Relaxed surfaces of BaPd5 (P6/mmm)

Miller indices refer to the conventional cell with roughly a = 5.5 Å, c = 4.4 Å. A slab's termination, or an adsorbate's site, needn't be the most stable one. Unless it was free, the lattice is the bulk crystal's, which may come from another functional.

A (21-32) slab (16 Ba and 80 Pd atoms), relaxed in r2SCAN:
96
Lattice="7.051 0 0 3.3476 23.5961 0 0 0 26.954" pbc="T T F"
Pd 6.867 23.564 8.038
Ba 6.956 0.081 8.1
Pd 2.361 2.313 8.545
Pd 3.97 14.087 8.561
Pd 8.58 15.29 8.622
Pd 6.871 3.377 8.698
Pd 5.835 21.135 8.733
Pd 4.161 9.19 8.821
Pd 6.095 16.266 8.913
Pd 4.401 4.406 9
Ba 8.231 18.773 9.043
Ba 6.577 6.891 9.155
Pd 4.831 18.699 9.282
Pd 3.135 6.827 9.397
Pd 1.743 9.098 9.873
Pd 3.445 20.932 9.86
Pd 6.27 10.193 10.049
Pd 3.802 11.517 10.04
Pd 3.641 16.292 9.976
Pd 8.018 22.116 9.974
Pd 1.929 4.474 10.061
Pd 5.528 23.281 10.306
Ba 6.202 13.626 10.465
Pd 2.523 13.816 10.727
Pd 0.865 1.992 10.769
Ba 4.338 1.994 10.843
Pd 8.212 16.183 11.053
Pd 6.53 4.314 11.168
Pd 8.488 11.302 11.32
Pd 5.775 17.249 11.374
Pd 10.138 23.138 11.419
Pd 4.112 5.429 11.48
Pd 3.29 18.437 11.494
Pd 1.677 6.64 11.657
Ba 3.87 8.925 12.132
Pd 7.358 8.875 12.149
Ba 5.545 20.661 12.114
Pd 9.01 20.685 12.056
Pd 6.068 11.238 12.502
Pd 7.669 22.965 12.555
Pd 3.619 12.316 12.702
Pd 7.952 18.239 12.733
Pd 6.303 6.419 12.819
Pd 1.91 0.548 12.861
Pd 6.555 1.719 13.05
Pd 8.203 13.421 12.981
Ba 3.369 15.736 13.385
Pd 6.877 15.749 13.392
Ba 1.653 4.015 13.569
Pd 5.195 4.002 13.562
Pd 5.517 18.032 13.904
Pd 3.87 6.33 13.973
Pd 5.77 13.332 14.135
Pd 3.111 19.203 14.093
Pd 4.12 1.512 14.221
Pd 1.402 7.435 14.252
Pd 7.751 20.382 14.399
Pd 6.005 8.513 14.452
Ba 8.203 10.826 14.822
Pd 4.714 10.877 14.805
Ba 9.875 22.686 14.84
Pd 6.41 22.662 14.897
Pd 3.345 13.111 15.297
Pd 1.731 1.314 15.46
Pd 7.961 14.323 15.474
Pd 5.282 20.209 15.535
Pd 6.297 2.502 15.58
Pd 3.584 8.45 15.634
Pd 5.543 15.437 15.786
Pd 3.86 3.568 15.901
Ba 7.734 17.758 16.111
Pd 2.498 5.935 16.227
Pd 4.156 17.759 16.185
Ba 5.87 6.125 16.489
Pd 9.892 20.066 16.648
Pd 1.22 8.234 16.914
Pd 5.803 9.558 16.905
Pd 3.092 15.277 16.893
Pd 1.381 3.459 16.978
Pd 7.402 21.231 16.98
Pd 3.279 10.654 17.081
Pd 4.924 22.415 17.094
Pd 1.886 12.925 17.557
Pd 0.19 1.052 17.672
Ba 5.495 12.86 17.799
Ba 3.842 0.978 17.911
Pd 5.977 3.485 18.041
Pd 7.672 15.346 17.954
Pd 7.911 10.561 18.133
Pd 9.585 22.212 18.221
Pd 3.492 4.461 18.331
Pd 5.201 16.374 18.256
Pd 1.051 5.664 18.393
Pd 2.661 17.438 18.408
Ba 5.117 19.671 18.854
Pd 8.553 19.783 18.916
